Relaxed point defects in GaV3O9 (C2/c)

Each is one defect in a periodic cell, named by the atoms that it adds and removes. Nearby atoms may have rearranged, and its site needn't be the most stable one. Unless it was free, the lattice is the bulk crystal's, which may come from another functional.

V in place of one O atom (Ga6O53V19, charge -1, atomic moments summing to 3.7 μB), loosely relaxed in r2SCAN:
78
Lattice="-5.8318 0 8.059 -8.1051 0 -8.0666 -6.9685 -10.4074 -0.0038" pbc="T T T"
O -10.058 -2.799 -7.395
V -13.681 -7.411 -6.755
V -15.314 -9.615 -6.553
O -13.552 -9.167 -6.601
V -9.472 -3.615 -6.045
O -10.635 -4.836 -5.597
V -11.512 -6.34 -5.343
O -13.3 -6.161 -5.323
O -8.261 -0.191 -5.215
O -9.172 -2.618 -4.739
Ga -14.48 -5.205 -3.989
Ga -7.661 -1.604 -4.004
O -10.961 -7.033 -3.843
O -12.956 -4.182 -3.389
O -6.149 -0.545 -3.368
O -7.248 -3.059 -2.789
O -8.604 -7.967 -2.651
O -13.941 -6.617 -2.636
O -8.817 -0.793 -2.623
V -10.476 -0.549 -2.585
V -10.245 -7.754 -2.407
O -11.233 -2.177 -2.398
O -11.052 -9.351 -2.285
V -12.487 -10.293 -1.971
V -12.478 -3.32 -2.013
O -6.9 -5.664 -1.821
V -7.683 -4.097 -1.552
O -2.44 -1.212 -1.537
O -17.963 -9.884 -1.351
O -13.715 -9.153 -1.363
O -9.341 -4.279 -1.431
O -13.821 -2.326 -1.438
O -16.106 -7.619 -1.349
V -14.414 -7.541 -1.341
O -3.936 -3.521 -1.229
O -10.602 -6.791 -1.09
O -11.984 -4.376 -0.8
O -5.148 -1.071 -0.847
Ga -17.284 -8.55 -0.229
O -7.441 -10.252 -0.135
Ga -3.557 -1.983 -0.09
Ga -10.375 -5.131 0.018
O -7.025 -3.524 -0.015
O -13.878 -6.871 0.192
O -16.023 -9.723 0.579
O -8.754 -5.899 0.705
O -3.293 -0.48 1.105
O -10.234 -3.515 1.201
O -17.259 -7.403 1.35
O -4.71 -2.763 1.314
O -11.449 -6.012 1.422
V -6.374 -2.821 1.447
O -7.1 -1.182 1.549
V -13.113 -6.119 1.605
O -13.805 -4.504 1.649
O -8.854 -8.681 1.871
V -8.125 -6.978 1.851
V -8.421 -0.097 1.94
V -10.406 -9.766 2.335
O -11.996 -9.22 2.574
V -10.595 -2.625 2.575
O -9.719 -1.056 2.607
O -6.789 -3.784 2.746
O -12.243 -2.339 2.708
O -13.489 -6.977 2.988
O -14.833 -9.393 3.058
O -7.739 -6.36 3.377
O -9.868 -10.39 3.914
Ga -13.264 -8.721 3.982
O -9.986 -3.441 3.999
O -11.732 -8.066 4.958
O -13.214 -10.405 5.078
O -10.025 -5.877 5.325
O -7.608 -4.391 5.322
V -9.285 -4.274 5.411
V -11.405 -6.765 5.951
V -6.643 -0.82 6.491
O -10.849 -7.392 7.558

V in place of one O atom (Ga6O53V19, charge +2, atomic moments summing to 0.9 μB), loosely relaxed in r2SCAN:
78
Lattice="-5.8318 0 8.059 -8.1051 0 -8.0666 -6.9685 -10.4074 -0.0038" pbc="T T T"
O -10.065 -2.758 -7.452
V -13.395 -7.246 -7.099
V -14.563 -9.802 -6.713
V -9.501 -3.533 -6.088
O -13.323 -6.155 -5.51
V -11.552 -6.162 -5.455
O -10.828 -4.596 -5.504
O -14.694 -10.403 -5.172
O -9.068 -2.434 -4.913
O -17.804 -10.217 -4.081
O -10.967 -6.991 -4.074
Ga -7.505 -1.626 -4.051
O -12.951 -4.446 -3.471
O -5.95 -0.766 -3.26
O -7.261 -3.195 -2.885
O -14.228 -6.718 -2.729
O -11.277 -2.262 -2.721
O -8.736 -0.953 -2.672
V -10.387 -0.737 -2.655
O -8.673 -7.75 -2.584
V -10.332 -7.632 -2.502
O -11.082 -9.213 -2.316
V -12.547 -3.388 -2.221
V -12.453 -10.269 -1.943
O -13.98 -2.46 -1.843
O -13.803 -9.219 -1.507
O -9.347 -4.251 -1.463
V -7.699 -3.978 -1.484
V -14.556 -7.644 -1.384
O -6.819 -5.541 -1.384
O -3.868 -3.249 -1.383
O -2.433 -0.954 -1.379
O -17.777 -10.28 -1.274
O -16.227 -7.912 -1.244
O -10.752 -6.629 -1.248
O -12.046 -4.213 -0.858
O -5.117 -0.86 -0.655
Ga -10.48 -5.039 -0.068
Ga -17.094 -9.03 -0.031
O -7.227 -3.082 -0.042
Ga -3.558 -1.841 -0.032
O -14.032 -0.326 0
O -13.919 -6.959 0.115
O -8.875 -5.85 0.733
O -15.734 -9.92 0.806
O -18.701 -9.029 0.939
O -10.208 -3.483 1.124
O -7.111 -7.997 1.157
O -17.15 -7.053 1.167
O -4.709 -2.846 1.209
O -11.571 -5.912 1.313
O -3.301 -0.417 1.311
V -13.2 -6.184 1.541
V -6.357 -2.798 1.47
O -13.99 -4.596 1.619
V -8.483 -7.037 1.833
O -9.801 -8.155 2.06
O -6.848 -1.191 2.053
V -8.28 -0.213 2.275
V -10.529 -9.71 2.519
O -6.786 -3.932 2.614
V -10.547 -2.744 2.576
O -12.179 -2.375 2.622
O -12.146 -9.453 2.835
O -9.596 -1.25 2.805
O -13.46 -7.066 2.942
O -7.91 -6.375 3.265
O -14.923 -9.421 3.375
O -10.104 -3.807 3.92
Ga -6.473 -5.304 3.993
Ga -13.301 -8.624 4.172
O -11.805 -7.914 5.225
O -7.65 -4.372 5.222
O -13.16 -10.229 5.298
V -9.304 -4.269 5.425
O -9.886 -5.904 5.849
V -11.399 -6.657 6.238
V -6.605 -0.872 6.523

V in place of one Ga atom (Ga5O54V19, charge +2), loosely relaxed in r2SCAN:
78
Lattice="-5.8318 0 8.059 -8.1051 0 -8.0666 -6.9685 -10.4074 -0.0038" pbc="T T T"
O -10.035 -2.654 -7.351
V -14.428 -9.693 -6.638
V -9.558 -3.595 -6.063
O -10.907 -4.682 -5.664
V -11.674 -6.243 -5.504
O -13.314 -6.053 -5.338
O -7.785 -0.217 -5.307
O -9.106 -2.635 -4.773
O -11.018 -6.954 -4.063
O -17.994 -10.393 -4.016
Ga -7.535 -1.763 -4.045
O -12.939 -4.304 -3.297
O -6.011 -0.813 -3.303
O -14.261 -6.723 -2.769
O -7.242 -3.257 -2.793
O -8.706 -7.829 -2.705
O -8.73 -0.883 -2.734
V -10.362 -7.66 -2.567
V -10.37 -0.696 -2.571
O -11.146 -9.242 -2.459
O -11.135 -2.257 -2.41
V -12.488 -10.284 -2.017
V -12.485 -3.343 -2.009
O -13.852 -9.23 -1.557
O -6.829 -5.797 -1.567
O -13.851 -2.322 -1.583
V -7.619 -4.191 -1.468
V -14.586 -7.652 -1.441
O -10.748 -6.702 -1.264
O -9.273 -4.36 -1.344
O -2.332 -0.885 -1.334
O -17.681 -10.09 -1.221
O -16.299 -7.835 -1.232
O -3.792 -3.257 -1.241
O -12.008 -4.283 -0.719
O -5.054 -0.831 -0.73
V -17.42 -8.674 -0.009
O -13.938 -6.927 -0.005
Ga -10.442 -5.196 -0.007
O -6.969 -3.468 -0.002
Ga -3.495 -1.743 0
O -15.959 -9.554 0.702
O -8.885 -6.109 0.722
O -18.549 -9.513 1.213
O -17.167 -7.258 1.201
O -10.146 -3.682 1.238
O -11.607 -6.056 1.326
O -4.665 -2.576 1.339
O -3.191 -0.234 1.254
O -7.054 -8.113 1.55
V -13.259 -6.205 1.476
V -6.318 -2.747 1.463
O -14.023 -4.615 1.571
O -7.11 -1.139 1.564
V -8.419 -7.061 2.008
V -8.443 -0.13 2.021
O -9.76 -8.103 2.45
O -9.785 -1.131 2.475
V -10.545 -9.686 2.555
V -10.539 -2.755 2.562
O -12.201 -9.515 2.694
O -12.195 -2.585 2.681
O -13.649 -7.152 2.793
O -6.697 -3.679 2.789
O -14.95 -9.564 3.275
O -7.929 -6.121 3.296
Ga -13.368 -8.672 4.024
Ga -6.405 -5.173 4.04
O -9.889 -3.472 4.028
O -11.791 -7.778 4.771
O -13.093 -10.195 5.252
O -7.576 -4.351 5.371
V -9.232 -4.186 5.495
O -9.982 -5.809 5.586
V -11.329 -6.809 6.034
V -6.511 -0.732 6.575
O -10.785 -7.795 7.344
O -5.836 -0.006 8.054

V in place of one Ga atom (Ga5O54V19, charge +1, atomic moments summing to 0.9 μB), loosely relaxed in r2SCAN:
78
Lattice="-5.8318 0 8.059 -8.1051 0 -8.0666 -6.9685 -10.4074 -0.0038" pbc="T T T"
O -10.036 -2.648 -7.35
V -14.439 -9.699 -6.629
V -9.556 -3.595 -6.062
O -10.892 -4.667 -5.646
V -11.679 -6.237 -5.491
O -13.327 -6.041 -5.354
O -7.804 -0.228 -5.296
O -9.104 -2.642 -4.763
O -11.015 -6.946 -4.035
Ga -7.539 -1.754 -4.041
O -12.939 -4.298 -3.307
O -5.999 -0.824 -3.305
O -14.243 -6.712 -2.78
O -7.235 -3.263 -2.794
O -8.702 -7.837 -2.696
O -8.717 -0.895 -2.719
V -10.361 -7.664 -2.559
V -10.366 -0.702 -2.583
O -11.141 -9.249 -2.452
O -11.149 -2.274 -2.429
V -12.489 -10.29 -2.015
V -12.486 -3.343 -2.011
O -13.838 -9.242 -1.558
O -6.833 -5.796 -1.569
O -13.854 -2.324 -1.582
V -7.619 -4.194 -1.468
V -14.576 -7.647 -1.449
O -2.339 -0.9 -1.351
O -17.682 -10.12 -1.262
O -16.253 -7.817 -1.254
O -9.274 -4.36 -1.347
O -10.745 -6.712 -1.247
O -3.795 -3.266 -1.238
O -12.007 -4.288 -0.721
O -5.057 -0.84 -0.725
V -17.422 -8.674 -0.009
O -13.906 -6.93 0.004
Ga -10.446 -5.198 -0.004
O -6.97 -3.468 -0.002
Ga -3.492 -1.741 -0.002
O -0.036 -0.003 -0.013
O -15.941 -9.566 0.704
O -8.882 -6.1 0.717
O -18.593 -9.531 1.235
O -17.166 -7.227 1.242
O -10.143 -3.674 1.235
O -3.195 -0.224 1.239
O -11.6 -6.042 1.343
O -4.664 -2.576 1.342
V -13.256 -6.205 1.477
V -6.319 -2.742 1.463
O -7.068 -8.102 1.551
O -14.018 -4.612 1.568
O -7.104 -1.139 1.565
V -8.418 -7.055 2.006
V -8.443 -0.124 2.018
O -9.765 -8.096 2.445
V -10.547 -9.681 2.548
O -9.784 -1.135 2.48
V -10.539 -2.751 2.562
O -12.205 -9.506 2.685
O -12.196 -2.589 2.684
O -13.647 -7.144 2.802
O -6.703 -3.672 2.79
O -14.949 -9.56 3.277
O -7.941 -6.11 3.297
O -9.893 -10.402 4.023
Ga -13.37 -8.672 4.024
Ga -6.4 -5.183 4.035
O -9.889 -3.472 4.028
O -11.792 -7.782 4.77
O -13.094 -10.201 5.244
O -7.575 -4.348 5.368
V -9.232 -4.19 5.493
O -9.984 -5.806 5.578
V -11.329 -6.814 6.036
V -6.515 -0.733 6.573
O -10.802 -7.784 7.343
